Relaxed point defects in Pb3Ir3O11 (Pn-3)

Each is one defect in a periodic cell, named by the atoms that it adds and removes. Nearby atoms may have rearranged, and its site needn't be the most stable one. Unless it was free, the lattice is the bulk crystal's, which may come from another functional.

One O vacancy (Ir12O43Pb12, net moment 0.1 μB), relaxed in r2SCAN:
67
Lattice="9.5193 0 0 0 9.5193 0 0 0 9.5193" pbc="T T T"
O 3.844 7.054 0.42
O 0.887 7.175 0.427
O 7.175 0.427 0.887
Ir 7.186 2.393 0.852
O 7.065 4.341 0.92
O 7.149 7.147 1.136
Pb 3.959 1.183 1.196
Pb 1.196 3.959 1.183
O 3.403 3.401 1.363
O 5.893 2.339 2.333
O 5.167 5.684 2.299
O 2.333 5.893 2.339
O 2.365 8.415 2.34
O 8.415 2.34 2.365
Ir 7.128 5.64 2.375
Ir 0.852 7.186 2.393
Ir 3.872 7.155 2.367
O 9.086 8.635 2.37
Ir 7.14 8.662 2.373
O 9.099 5.685 2.464
O 5.174 8.616 2.454
O 3.401 1.363 3.403
O 1.363 3.403 3.401
O 7.134 7.151 3.614
Pb 3.674 3.674 3.674
O 7.054 0.42 3.844
O 7.208 4.324 3.812
Ir 7.155 2.367 3.872
Pb 1.183 1.196 3.959
O 0.92 7.065 4.341
O 3.812 7.208 4.324
Pb 9.505 4.779 4.765
Pb 4.765 9.505 4.779
O 5.684 2.299 5.167
O 8.616 2.454 5.174
Ir 2.375 7.128 5.64
O 2.299 5.167 5.684
O 2.464 9.099 5.685
Pb 5.849 5.849 5.849
Pb 8.365 8.372 5.821
O 2.339 2.333 5.893
O 8.155 6.088 6.08
O 6.08 8.155 6.088
O 4.341 0.92 7.065
O 7.147 1.136 7.149
Ir 5.64 2.375 7.128
Ir 8.662 2.373 7.14
O 7.151 3.614 7.134
O 0.42 3.844 7.054
O 1.136 7.149 7.147
O 0.427 0.887 7.175
Ir 2.393 0.852 7.186
O 4.324 3.812 7.208
Ir 2.367 3.872 7.155
O 3.614 7.134 7.151
O 8.132 8.132 8.132
O 6.088 6.08 8.155
O 2.34 2.365 8.415
Pb 8.372 5.821 8.365
Pb 5.821 8.365 8.372
O 2.454 5.174 8.616
O 2.37 9.086 8.635
Ir 2.373 7.14 8.662
O 8.635 2.37 9.086
O 5.685 2.464 9.099
Pb 9.39 9.39 9.39
Pb 4.779 4.765 9.505
